Relaxed surfaces of Zr3Zn2Mg2 (I4/mmm)

Miller indices refer to the conventional cell with roughly a = 3.3 Å, c = 26.2 Å. A slab's termination, or an adsorbate's site, needn't be the most stable one. Unless it was free, the lattice is the bulk crystal's, which may come from another functional.

A (001) slab with Cl added as an adsorbate (ClMg8Zn8Zr12), relaxed in r2SCAN with the first 20 atoms held:
29
Lattice="6.3361 0 0 0 6.3361 0 0 0 26.7663" pbc="T T F"
Mg 0 0 6.337
Mg 3.168 0 6.337
Mg 0 3.168 6.337
Mg 3.168 3.168 6.337
Zr 1.584 1.584 8.485
Zr 4.752 1.584 8.485
Zr 1.584 4.752 8.485
Zr 4.752 4.752 8.485
Zn 0 0 10.292
Zn 3.168 0 10.292
Zn 0 3.168 10.292
Zn 3.168 3.168 10.292
Zr 1.584 1.584 12.133
Zr 4.752 1.584 12.133
Zr 1.584 4.752 12.133
Zr 4.752 4.752 12.133
Zn 0 0 13.974
Zn 3.168 0 13.974
Zn 0 3.168 13.974
Zn 3.168 3.168 13.974
Zr 1.57 1.584 15.715
Zr 4.766 1.584 15.715
Zr 1.556 4.752 15.799
Zr 4.78 4.752 15.799
Mg 3.168 0.004 17.878
Mg 3.168 3.164 17.878
Mg 0 0.065 18.095
Mg 0 3.103 18.095
Cl 0 1.584 20.036

A (001) slab with Cl added as an adsorbate (ClMg8Zn8Zr12), relaxed in r2SCAN with the first 20 atoms held:
29
Lattice="6.3361 0 0 0 6.3361 0 0 0 26.7663" pbc="T T F"
Mg 0 0 6.337
Mg 3.168 0 6.337
Mg 0 3.168 6.337
Mg 3.168 3.168 6.337
Zr 1.584 1.584 8.485
Zr 4.752 1.584 8.485
Zr 1.584 4.752 8.485
Zr 4.752 4.752 8.485
Zn 0 0 10.292
Zn 3.168 0 10.292
Zn 0 3.168 10.292
Zn 3.168 3.168 10.292
Zr 1.584 1.584 12.133
Zr 4.752 1.584 12.133
Zr 1.584 4.752 12.133
Zr 4.752 4.752 12.133
Zn 0 0 13.974
Zn 3.168 0 13.974
Zn 0 3.168 13.974
Zn 3.168 3.168 13.974
Zr 4.748 4.748 15.638
Zr 1.598 1.598 15.808
Zr 4.75 1.581 15.818
Zr 1.581 4.75 15.818
Mg 0.003 0.003 17.941
Mg 3.186 3.186 18.048
Mg 6.259 3.235 18.011
Mg 3.235 6.259 18.011
Cl 4.488 4.488 19.816

A (001) slab with Cl added as an adsorbate (ClMg8Zn8Zr12), relaxed in r2SCAN with the first 20 atoms held:
29
Lattice="6.3361 0 0 0 6.3361 0 0 0 26.7663" pbc="T T F"
Mg 0 0 6.337
Mg 3.168 0 6.337
Mg 0 3.168 6.337
Mg 3.168 3.168 6.337
Zr 1.584 1.584 8.485
Zr 4.752 1.584 8.485
Zr 1.584 4.752 8.485
Zr 4.752 4.752 8.485
Zn 0 0 10.292
Zn 3.168 0 10.292
Zn 0 3.168 10.292
Zn 3.168 3.168 10.292
Zr 1.584 1.584 12.133
Zr 4.752 1.584 12.133
Zr 1.584 4.752 12.133
Zr 4.752 4.752 12.133
Zn 0 0 13.974
Zn 3.168 0 13.974
Zn 0 3.168 13.974
Zn 3.168 3.168 13.974
Zr 1.584 1.584 15.629
Zr 4.752 1.584 15.826
Zr 1.584 4.752 15.826
Zr 4.752 4.752 15.813
Mg 0.045 0.045 18.01
Mg 3.123 0.045 18.01
Mg 0.045 3.123 18.01
Mg 3.123 3.123 18.01
Cl 1.584 1.584 19.77

A (001) slab with Cl added as an adsorbate (ClMg8Zn8Zr12), relaxed in r2SCAN with the first 20 atoms held:
29
Lattice="6.3361 0 0 0 6.3361 0 0 0 26.7663" pbc="T T F"
Mg 0 0 6.337
Mg 3.168 0 6.337
Mg 0 3.168 6.337
Mg 3.168 3.168 6.337
Zr 1.584 1.584 8.485
Zr 4.752 1.584 8.485
Zr 1.584 4.752 8.485
Zr 4.752 4.752 8.485
Zn 0 0 10.292
Zn 3.168 0 10.292
Zn 0 3.168 10.292
Zn 3.168 3.168 10.292
Zr 1.584 1.584 12.133
Zr 4.752 1.584 12.133
Zr 1.584 4.752 12.133
Zr 4.752 4.752 12.133
Zn 0 0 13.974
Zn 3.168 0 13.974
Zn 0 3.168 13.974
Zn 3.168 3.168 13.974
Zr 1.573 1.573 15.756
Zr 4.763 1.573 15.756
Zr 1.573 4.763 15.756
Zr 4.763 4.763 15.756
Mg 3.168 3.168 17.898
Mg 3.168 0 17.957
Mg 0 3.168 17.957
Mg 0 0 18.08
Cl 0 0 20.361

A (001) slab with OH added as an adsorbate (HMg8OZn8Zr12), relaxed in r2SCAN with the first 20 atoms held:
30
Lattice="6.3361 0 0 0 6.3361 0 0 0 26.7663" pbc="T T F"
Mg 0 0 6.337
Mg 3.168 0 6.337
Mg 0 3.168 6.337
Mg 3.168 3.168 6.337
Zr 1.584 1.584 8.485
Zr 4.752 1.584 8.485
Zr 1.584 4.752 8.485
Zr 4.752 4.752 8.485
Zn 0 0 10.292
Zn 3.168 0 10.292
Zn 0 3.168 10.292
Zn 3.168 3.168 10.292
Zr 1.584 1.584 12.133
Zr 4.752 1.584 12.133
Zr 1.584 4.752 12.133
Zr 4.752 4.752 12.133
Zn 0 0 13.974
Zn 3.168 0 13.974
Zn 0 3.168 13.974
Zn 3.168 3.168 13.974
Zr 1.601 1.584 15.713
Zr 4.739 1.584 15.703
Zr 1.614 4.752 15.82
Zr 4.714 4.752 15.811
Mg 6.329 0.003 17.862
Mg 6.329 3.165 17.862
Mg 3.177 0.113 18.136
Mg 3.177 3.055 18.136
O 3.24 1.584 19.493
H 2.747 1.584 20.315

A (001) slab with OH added as an adsorbate (HMg8OZn8Zr12), relaxed in r2SCAN with the first 20 atoms held:
30
Lattice="6.3361 0 0 0 6.3361 0 0 0 26.7663" pbc="T T F"
Mg 0 0 6.337
Mg 3.168 0 6.337
Mg 0 3.168 6.337
Mg 3.168 3.168 6.337
Zr 1.584 1.584 8.485
Zr 4.752 1.584 8.485
Zr 1.584 4.752 8.485
Zr 4.752 4.752 8.485
Zn 0 0 10.292
Zn 3.168 0 10.292
Zn 0 3.168 10.292
Zn 3.168 3.168 10.292
Zr 1.584 1.584 12.133
Zr 4.752 1.584 12.133
Zr 1.584 4.752 12.133
Zr 4.752 4.752 12.133
Zn 0 0 13.974
Zn 3.168 0 13.974
Zn 0 3.168 13.974
Zn 3.168 3.168 13.974
Zr 4.759 1.577 15.592
Zr 1.56 4.777 15.785
Zr 1.592 1.584 15.86
Zr 4.752 4.744 15.86
Mg 3.047 3.289 17.949
Mg 3.445 0.224 18.092
Mg 6.113 2.891 18.092
Mg 0.068 6.268 18.101
O 5.202 1.134 19.257
H 5.234 1.102 20.221
